Relaxed surfaces of Si7C (P-43m)

Miller indices refer to the conventional cell with roughly a = 5.2 Å. A slab's termination, or an adsorbate's site, needn't be the most stable one. Unless it was free, the lattice is the bulk crystal's, which may come from another functional.

A (211) slab (10 C and 70 Si atoms), relaxed in r2SCAN with the first 32 atoms held:
80
Lattice="8.9584 0 0 0 14.629 0 0 0 24.2776" pbc="T T F"
Si 0 1.829 10.977
Si 0 5.486 10.977
Si 0 9.143 10.977
Si 0 12.8 10.977
Si 2.315 2.013 11.083
Si 2.315 5.302 11.083
Si 2.315 9.327 11.083
Si 2.315 12.616 11.083
Si 5.301 0 11.82
Si 5.301 7.315 11.82
Si 2.986 0 12.033
C 2.986 3.657 12.033
Si 5 3.657 12.033
Si 2.986 7.315 12.033
C 2.986 10.972 12.033
Si 5 10.972 12.033
Si 5.972 1.829 13.088
Si 5.972 5.486 13.088
Si 5.972 9.143 13.088
Si 5.972 12.8 13.088
Si 8.287 1.645 13.195
Si 8.287 5.67 13.195
Si 8.287 8.959 13.195
Si 8.287 12.984 13.195
Si 2.315 3.657 13.932
Si 2.315 10.972 13.932
C 0 0 14.144
Si 2.014 0 14.144
Si 0 3.657 14.144
C 0 7.315 14.144
Si 2.014 7.315 14.144
Si 0 10.972 14.144
Si 2.311 0.004 7.347
Si 8.944 0.014 7.549
Si 7.721 1.931 7.621
Si 7.738 12.721 7.648
Si 1.419 7.313 7.749
Si 1.691 3.502 8.226
Si 1.693 11.127 8.217
C 8.841 3.198 8.261
C 8.848 11.434 8.265
Si 6.604 7.315 8.476
Si 3.076 1.703 8.723
Si 2.641 5.581 8.704
Si 2.64 9.049 8.699
Si 3.074 12.929 8.721
Si 5.522 1.622 8.901
Si 4.97 8.891 8.943
Si 5.522 13.013 8.91
Si 4.969 5.744 8.953
Si 8.756 7.315 9.485
Si 7.961 0.003 9.859
Si 5.817 3.735 9.888
Si 8.116 3.693 9.906
Si 5.819 10.892 9.887
Si 8.117 10.935 9.906
C 5.993 0.003 9.967
C 5.316 7.323 9.975
Si 2.872 1.887 15.314
Si 5.178 5.37 15.318
Si 2.849 5.462 15.305
Si 2.766 9.235 15.332
Si 5.2 2.102 15.364
Si 2.671 12.747 15.392
Si 5.15 12.651 15.446
Si 5.23 9.51 15.505
Si 6.184 0.064 15.94
C 5.88 3.747 15.868
Si 6.144 7.436 15.97
Si 8.465 7.495 15.95
C 6.114 11.106 15.951
Si 8.519 14.62 15.985
Si 7.619 3.786 16.321
Si 7.943 11.305 16.349
Si 0.524 9.553 16.403
Si 0.159 2.113 16.685
Si 0.189 5.441 16.794
Si 0.658 12.891 17.151
Si 2.211 2.514 17.504
Si 2.25 4.91 17.525

A (211) slab (5 C and 35 Si atoms), relaxed in r2SCAN with the first 13 atoms held:
40
Lattice="7.3145 0 0 0 8.9584 0 0 0 24.1714" pbc="T T F"
Si 1.829 0 10.977
Si 5.486 0 10.977
Si 2.013 2.315 11.083
Si 5.302 2.315 11.083
Si 0 5.301 11.82
Si 0 2.986 12.033
C 3.657 2.986 12.033
Si 3.657 5 12.033
Si 1.829 5.972 13.088
Si 5.486 5.972 13.088
Si 1.645 8.287 13.195
Si 5.67 8.287 13.195
Si 3.657 2.315 13.932
Si 0 2.088 7.437
Si 2.119 7.522 7.418
Si 5.195 7.522 7.418
Si 0 8.684 7.622
C 3.657 8.637 8.106
Si 3.657 1.613 8.28
Si 1.744 2.924 8.72
Si 5.571 2.924 8.72
Si 1.616 5.456 8.866
Si 5.698 5.456 8.866
Si 3.657 5.841 9.94
Si 0 7.91 9.864
C 0 5.938 9.95
Si 3.657 8.13 9.96
C 0 0.056 13.938
Si 3.657 0.051 14.178
Si 0 2.024 14.155
Si 1.896 2.771 15.348
Si 5.418 2.771 15.348
Si 2.05 5.273 15.47
Si 5.265 5.273 15.47
Si 0 8.587 15.811
C 3.657 6.148 15.937
Si 0 6.255 16.121
Si 3.657 7.966 16.357
Si 1.938 0.592 16.661
Si 5.376 0.592 16.661

A (100) slab (6 C and 42 Si atoms), relaxed in r2SCAN:
48
Lattice="5.1721 0 0 0 10.3443 0 0 0 29.2364" pbc="T T F"
Si 2.518 9.778 6.957
Si 1.077 7.947 7.537
Si 3.793 4.564 8.074
Si 4.359 9.182 8.413
Si 1.534 0.798 8.518
Si 1.517 5.866 8.462
Si 2.63 2.74 9.205
Si 2.714 7.895 9.443
C 0.083 0.092 9.577
C 0.009 5.183 9.556
Si 3.992 1.273 10.532
Si 1.129 3.919 10.597
Si 4.014 6.302 10.643
Si 1.227 9.211 10.691
Si 2.625 0.102 12.04
Si 2.564 5.115 12.014
Si 5.161 7.78 12.037
Si 5.134 2.597 12.074
Si 1.159 6.326 13.426
Si 4.042 9.251 13.439
Si 1.157 1.2 13.48
Si 3.998 4.032 13.484
C 0.014 0.032 14.627
C 5.158 5.204 14.609
Si 2.595 7.794 14.56
Si 2.577 2.622 14.676
Si 4.014 1.154 15.81
Si 1.13 4.079 15.797
Si 4.015 6.372 15.756
Si 1.175 9.204 15.752
Si 0.011 2.608 17.199
Si 2.548 5.275 17.196
Si 0.038 7.769 17.162
Si 2.608 10.287 17.222
Si 3.945 4.039 18.546
Si 1.158 1.13 18.593
Si 4.043 9.091 18.639
Si 1.18 6.445 18.704
C 5.163 0.011 19.681
C 5.089 5.264 19.66
Si 2.458 2.722 19.794
Si 2.542 7.912 20.032
Si 3.638 5.97 20.718
Si 3.655 0.694 20.775
Si 0.813 4.01 20.824
Si 1.379 9.736 21.162
Si 4.095 2.775 21.7
Si 2.654 4.606 22.279

A (310) slab (14 C and 98 Si atoms), relaxed in r2SCAN:
112
Lattice="10.3443 0 0 0 16.3558 0 0 0 25.169" pbc="T T F"
Si 1.897 5.639 6.874
Si 1.872 15.429 7.442
Si 0.409 3.819 7.479
Si 5.812 7.229 7.64
Si 4.588 9.321 7.636
Si 9.601 9.398 7.649
Si 5.287 12.66 7.654
Si 7.38 13.86 7.88
Si 0.747 7.41 8
C 5.369 10.913 7.957
C 10.192 11.093 8.059
Si 9.442 12.779 8.206
Si 4.076 2.997 8.27
Si 3.713 5.296 8.375
Si 7.608 8.607 8.399
Si 2.472 8.927 8.395
Si 3.502 13.97 8.352
Si 2.589 1.039 8.597
Si 7.074 16.266 8.766
Si 9.46 4.997 8.873
Si 0.241 14.741 9.09
Si 1.321 10.775 9.203
C 4.941 6.497 9.334
Si 6.635 10.501 9.269
Si 5.99 2.21 9.417
Si 0.9 2.407 9.41
C 10.265 6.606 9.584
Si 5.22 15.025 9.634
Si 7.565 4.001 9.914
Si 3.963 8.025 10.02
Si 7.665 12.448 10.038
Si 2.648 12.508 10.026
Si 2.538 3.921 10.13
Si 9.143 8.078 10.12
Si 9.092 16.338 10.092
Si 3.904 0.37 10.424
Si 6.174 5.771 10.67
C 10.101 1.607 10.798
Si 1.196 5.8 10.837
Si 5.204 9.774 10.983
Si 0.039 9.906 10.959
C 5.12 1.7 11.129
Si 1.078 13.874 11.085
Si 6.206 13.784 11.292
Si 9.013 3.065 11.564
Si 7.574 7.356 11.744
Si 4.012 11.653 11.729
Si 9.129 11.708 11.746
Si 3.969 3.153 11.817
Si 2.548 7.415 11.781
Si 7.753 15.453 11.839
Si 2.469 15.568 11.873
Si 0.967 0.972 12.303
Si 6.298 0.87 12.422
Si 10.292 4.803 12.538
C 10.259 13.142 12.5
Si 5.12 5.01 12.631
Si 1.126 8.943 12.747
C 5.087 13.027 12.669
Si 6.139 8.841 12.866
Si 7.641 10.601 13.296
Si 2.581 10.716 13.33
Si 7.72 2.398 13.388
Si 2.402 2.457 13.425
Si 9.141 6.66 13.352
Si 3.957 14.461 13.423
Si 9.184 14.516 13.44
Si 3.841 6.749 13.605
Si 1.034 12.386 13.877
C 10.292 8.113 14.04
Si 6.251 12.295 14.084
Si 0.032 0.039 14.186
Si 5.211 16.264 14.21
Si 6.368 4.013 14.332
C 4.928 8.206 14.371
Si 1.002 4.043 14.499
Si 9.076 9.444 14.745
Si 3.971 1.736 15.049
Si 7.71 5.892 15.04
Si 9.135 1.788 15.149
Si 3.92 9.831 15.077
Si 2.493 13.721 15.131
Si 7.82 13.661 15.143
Si 2.393 5.812 15.255
Si 0.048 11.144 15.536
C 5.093 3.207 15.585
C 10.113 3.316 15.835
Si 6.072 7.407 15.759
Si 0.818 7.604 15.752
Si 1.463 15.668 15.9
Si 6.493 15.394 15.966
Si 5.413 11.428 16.079
Si 4.287 4.817 16.296
Si 1.901 9.903 16.403
Si 7.762 8.775 16.572
Si 7.645 0.887 16.774
Si 2.436 1.207 16.77
Si 8.886 4.517 16.794
Si 8.674 12.199 16.817
Si 9.248 6.816 16.899
Si 4.27 13.39 16.963
C 5.02 15.077 17.11
Si 5.92 2.404 17.169
C 0.196 15.257 17.212
Si 2.208 12.309 17.289
Si 4.429 0.415 17.52
Si 9.76 0.492 17.533
Si 0.64 2.584 17.529
Si 0.115 13.51 17.515
Si 5.581 5.994 17.691
Si 7.044 10.74 17.727
Si 7.07 4.174 18.295

A (210) slab (5 C and 35 Si atoms), relaxed in r2SCAN with the first 15 atoms held:
40
Lattice="5.1721 0 0 0 11.5653 0 0 0 25.0526" pbc="T T F"
C 0 4.626 10.733
Si 2.586 10.409 10.733
Si 4.009 6.186 11.253
Si 1.163 0.52 11.486
Si 2.586 2.313 11.89
Si 0 8.096 11.89
Si 1.163 4.106 12.294
Si 4.009 10.005 12.526
C 0 0 13.046
Si 2.586 5.783 13.046
Si 4.009 1.56 13.567
Si 1.163 7.459 13.799
Si 0 3.47 14.203
Si 2.586 9.252 14.203
Si 1.163 11.045 14.607
Si 1.434 9.278 7.043
Si 1.478 1.827 7.521
Si 2.404 11.292 7.744
Si 4.068 5.767 7.809
Si 3.658 8.096 7.831
Si 2.61 3.79 8.346
C 0.037 9.139 8.542
Si 4.291 10.823 8.923
Si 0.857 5.167 9.126
Si 0.207 1.291 9.455
Si 2.513 6.766 9.57
Si 1.206 8.686 10.002
Si 4.011 3.134 10.162
Si 4.007 5.393 14.865
C 5.061 6.963 15.286
Si 2.702 1.046 15.429
Si 1.418 2.891 15.977
Si 3.865 8.488 15.993
Si 2.527 4.821 16.622
Si 0.331 10.114 16.663
Si 4.51 0.816 16.933
Si 0.905 6.478 16.872
C 5.142 2.539 17.131
Si 4.581 4.253 17.464
Si 2.022 8.483 17.741

A (311) slab (7 C and 49 Si atoms), relaxed in r2SCAN with the first 21 atoms held:
56
Lattice="7.3145 0 0 3.6573 12.1298 0 0 0 24.4794" pbc="T T F"
Si 3.657 4.411 11.031
C 7.315 4.411 11.031
Si 5.486 10.476 11.031
Si 9.143 10.476 11.031
Si 3.657 6.727 11.225
Si 7.315 6.394 11.382
Si 2.013 0.607 11.538
Si 5.302 0.607 11.538
C 3.657 1.103 12.59
Si 7.315 1.103 12.59
Si 5.486 7.168 12.59
Si 9.143 7.168 12.59
Si 7.315 3.419 12.784
Si 3.657 3.086 12.941
Si 5.302 9.428 13.098
Si 9.327 9.428 13.098
Si 1.829 3.859 14.15
Si 5.486 3.859 14.15
C 3.657 9.924 14.15
Si 7.315 9.924 14.15
Si 3.657 0.111 14.344
Si 5.967 9.682 7.013
Si 9.234 9.81 7.697
Si 3.973 10.864 7.668
Si 2.351 5.171 7.82
Si 7.446 1.046 7.94
C 7.5 10.646 8.158
Si 4.615 5.314 8.301
Si 5.199 7.617 8.364
Si 9.486 7.473 8.454
Si 3.778 0.389 8.64
Si 5.669 1.551 9.347
Si 1.849 1.579 9.381
Si 7.314 7.527 9.414
C 3.679 7.858 9.646
Si 3.619 9.757 9.807
Si 5.714 3.904 9.893
Si 1.668 3.973 9.861
Si 7.315 9.784 9.883
Si 3.706 11.866 14.527
Si 5.477 6.161 14.716
Si 8.806 6.194 14.751
C 7.087 6.781 15.693
Si 5.442 0.243 15.772
Si 1.914 0.234 15.878
Si 3.439 6.872 15.88
Si 3.592 9.244 15.932
Si 6.901 8.709 16.21
Si 5.414 2.567 16.29
Si 2.153 2.667 16.265
Si 8.765 10.051 16.43
C 3.813 3.396 16.802
Si 7.421 3.518 17.046
Si 4.339 5.098 17.052
Si 6.653 5.614 17.233
Si 5.301 10.172 17.294
